Relaxed structures: Fm-3m RbI(110) on Cmc21 Ge2ON2(110)

3 cells of RbI(110) on 4 of Ge2ON2(110), with [1-10] along [001]; the film is strained by −0.4% and −1.2% in the plane and +0.9% along its normal. The learned potential PET-MAD placed the film on the substrate, for up to three pairs of terminations. DFT then relaxed up to 6 Å on each side of the interface, with the rest of the substrate held and the rest of the film rigid, and the same atoms of each slab alone.

The interface (64 Ge, 21 I, 64 N, 32 O and 21 Rb atoms), relaxed in r2SCAN+rVV10:
202
Lattice="5.1091 0 0 0 21.8671 0 0 0 50.4" pbc="T T F"
N 0.735 2.428 7.316
N 0.735 7.895 7.316
N 0.735 13.362 7.316
N 0.735 18.829 7.316
Ge 2.362 2.766 7.743
Ge 2.362 8.233 7.743
Ge 2.362 13.7 7.743
Ge 2.362 19.166 7.743
O 3.079 4.341 7.753
O 3.079 9.808 7.753
O 3.079 15.275 7.753
O 3.079 20.741 7.753
N 3.353 1.556 8.59
N 3.353 7.023 8.59
N 3.353 12.489 8.59
N 3.353 17.956 8.59
Ge 0.048 1.735 8.821
Ge 0.048 7.202 8.821
Ge 0.048 12.668 8.821
Ge 0.048 18.135 8.821
Ge 2.573 5.447 9.067
Ge 2.573 10.914 9.067
Ge 2.573 16.381 9.067
Ge 2.573 21.848 9.067
N 0.78 0.107 9.324
N 0.78 5.574 9.324
N 0.78 11.041 9.324
N 0.78 16.507 9.324
O 0.376 2.779 10.237
O 0.376 8.246 10.237
O 0.376 13.713 10.237
O 0.376 19.18 10.237
Ge 0.019 4.463 10.574
N 3.333 4.806 10.594
Ge 0.019 9.93 10.574
N 3.333 10.273 10.594
Ge 0.019 15.397 10.574
N 3.333 15.739 10.594
Ge 0.019 20.864 10.574
N 3.333 21.206 10.594
N 0.777 4.809 12.203
Ge 2.571 5.132 12.229
N 0.777 10.276 12.203
Ge 2.571 10.599 12.229
N 0.777 15.743 12.203
Ge 2.571 16.065 12.229
N 0.777 21.21 12.203
Ge 2.571 21.532 12.229
O 3.016 1.32 12.635
O 3.016 6.787 12.635
O 3.016 12.254 12.635
O 3.016 17.721 12.635
N 3.332 4.025 13.474
N 3.332 9.491 13.474
N 3.332 14.958 13.474
N 3.332 20.425 13.474
Ge 0.016 4.192 13.75
Ge 0.016 9.659 13.75
Ge 0.016 15.126 13.75
Ge 0.016 20.593 13.75
Ge 2.571 2.423 13.934
Ge 2.571 7.89 13.934
Ge 2.571 13.357 13.934
Ge 2.571 18.824 13.934
N 0.777 2.591 14.21
N 0.777 8.058 14.21
N 0.777 13.524 14.21
N 0.777 18.991 14.21
O 0.462 5.295 15.049
O 0.462 10.762 15.049
O 0.462 16.229 15.049
O 0.462 21.696 15.049
Ge 0.016 1.484 15.455
N 3.332 1.806 15.481
Ge 0.016 6.951 15.455
N 3.332 7.273 15.481
Ge 0.016 12.417 15.455
N 3.332 12.74 15.481
Ge 0.016 17.884 15.455
N 3.332 18.206 15.481
N 0.777 1.789 17.092
Ge 2.571 2.111 17.118
N 0.777 7.256 17.092
Ge 2.571 7.578 17.118
N 0.777 12.723 17.092
Ge 2.571 13.045 17.118
N 0.777 18.189 17.092
Ge 2.571 18.512 17.118
O 3.016 3.766 17.524
O 3.016 9.233 17.524
O 3.016 14.7 17.524
O 3.016 20.167 17.524
N 3.332 1.004 18.363
N 3.332 6.471 18.363
N 3.332 11.938 18.363
N 3.332 17.404 18.363
Ge 0.016 1.171 18.639
Ge 0.016 6.638 18.639
Ge 0.016 12.105 18.639
Ge 0.016 17.572 18.639
Ge 2.571 4.87 18.823
Ge 2.571 10.336 18.823
Ge 2.571 15.803 18.823
Ge 2.571 21.27 18.823
N 0.777 5.037 19.099
N 0.777 10.504 19.099
N 0.777 15.971 19.099
N 0.777 21.438 19.099
O 0.462 2.275 19.938
O 0.462 7.742 19.938
O 0.462 13.208 19.938
O 0.462 18.675 19.938
Ge 0.016 3.93 20.343
Ge 0.016 9.397 20.343
Ge 0.016 14.864 20.343
Ge 0.016 20.33 20.343
N 3.337 4.258 20.364
N 3.33 9.712 20.369
N 3.331 15.174 20.369
N 3.331 20.636 20.359
N 0.779 4.266 21.973
Ge 2.581 4.558 22
N 0.769 9.733 21.98
Ge 2.564 10.092 21.985
N 0.78 15.174 21.984
Ge 2.575 15.536 22.002
N 0.78 20.658 21.979
Ge 2.577 21.011 21.992
O 2.908 0.844 22.247
O 2.952 6.263 22.332
O 2.901 11.78 22.288
O 2.914 17.229 22.292
N 3.342 3.472 23.254
N 3.305 8.996 23.274
N 3.321 14.446 23.293
N 3.328 19.921 23.274
Ge 0.032 3.548 23.476
Ge 5.108 9.146 23.514
Ge 0.019 14.584 23.528
Ge 0.024 20.073 23.531
Ge 2.615 1.805 23.727
Ge 2.58 7.329 23.691
Ge 2.598 12.781 23.73
Ge 2.602 18.259 23.713
N 0.803 2.001 23.95
N 0.792 7.557 24.008
N 0.797 13.006 24.04
N 0.796 18.474 23.991
O 0.512 4.731 24.776
Ge 4.889 6.283 24.764
O 0.449 10.195 24.88
O 0.447 15.679 24.881
O 0.477 21.128 24.904
Ge 5.001 17.37 25.111
Ge 5.025 0.957 25.164
N 3.281 1.101 25.198
N 3.291 6.738 25.245
Ge 5.003 11.884 25.155
N 3.266 12.122 25.248
N 3.269 17.623 25.242
Rb 2.743 9.355 26.546
Rb 2.778 14.937 26.577
Rb 2.802 20.494 26.619
I 0.652 1.418 27.601
I 0.555 12.075 27.702
I 0.557 17.66 27.675
Rb 3.17 3.337 29.858
I 3.102 7.293 29.856
I 3.092 14.44 30.179
I 3.105 21.492 30.244
Rb 3.129 10.873 30.268
Rb 3.121 17.988 30.289
I 0.56 3.464 32.679
Rb 0.56 7.108 32.679
I 0.56 10.753 32.679
Rb 0.56 14.397 32.679
I 0.56 18.042 32.679
Rb 0.56 21.686 32.679
Rb 3.115 3.464 35.289
I 3.115 7.108 35.289
Rb 3.115 10.753 35.289
I 3.115 14.397 35.289
Rb 3.115 18.042 35.289
I 3.115 21.686 35.289
I 0.56 3.464 37.899
Rb 0.56 7.108 37.899
I 0.56 10.753 37.899
Rb 0.56 14.397 37.899
I 0.56 18.042 37.899
Rb 0.56 21.686 37.899
Rb 3.118 3.467 40.538
I 3.112 7.112 40.548
Rb 3.118 10.756 40.538
I 3.112 14.402 40.548
Rb 3.118 18.045 40.538
I 3.112 21.691 40.548
Rb 0.56 7.108 43.015
Rb 0.56 14.397 43.015
Rb 0.56 21.686 43.015
I 0.563 3.467 43.093
I 0.563 10.756 43.093
I 0.563 18.045 43.093

The strained slab of Fm-3m RbI(110) alone (21 I and 21 Rb atoms), relaxed in r2SCAN+rVV10:
42
Lattice="5.1091 0 0 0 21.8671 0 0 0 28.8" pbc="T T F"
I 0.567 3.456 6.595
I 0.56 10.749 6.593
I 0.559 18.035 6.599
Rb 0.562 7.1 6.679
Rb 0.56 14.39 6.672
Rb 0.568 21.679 6.675
Rb 3.113 3.448 9.143
Rb 3.116 10.744 9.142
I 3.112 14.385 9.15
Rb 3.114 18.028 9.146
I 3.116 7.096 9.153
I 3.118 21.675 9.153
I 0.557 3.443 11.792
Rb 0.557 7.088 11.792
I 0.557 10.732 11.792
Rb 0.557 14.377 11.792
I 0.557 18.021 11.792
Rb 0.557 21.666 11.792
Rb 3.112 3.443 14.403
I 3.112 7.088 14.403
Rb 3.112 10.732 14.403
I 3.112 14.377 14.403
Rb 3.112 18.021 14.403
I 3.112 21.666 14.403
I 0.557 3.443 17.013
Rb 0.557 7.088 17.013
I 0.557 10.732 17.013
Rb 0.557 14.377 17.013
I 0.557 18.021 17.013
Rb 0.557 21.666 17.013
Rb 3.115 3.447 19.652
I 3.109 7.092 19.662
Rb 3.115 10.736 19.652
I 3.109 14.381 19.662
Rb 3.115 18.025 19.652
I 3.109 21.67 19.662
Rb 0.557 7.088 22.129
Rb 0.557 14.377 22.129
Rb 0.557 21.666 22.129
I 0.56 3.446 22.207
I 0.56 10.736 22.207
I 0.56 18.024 22.207
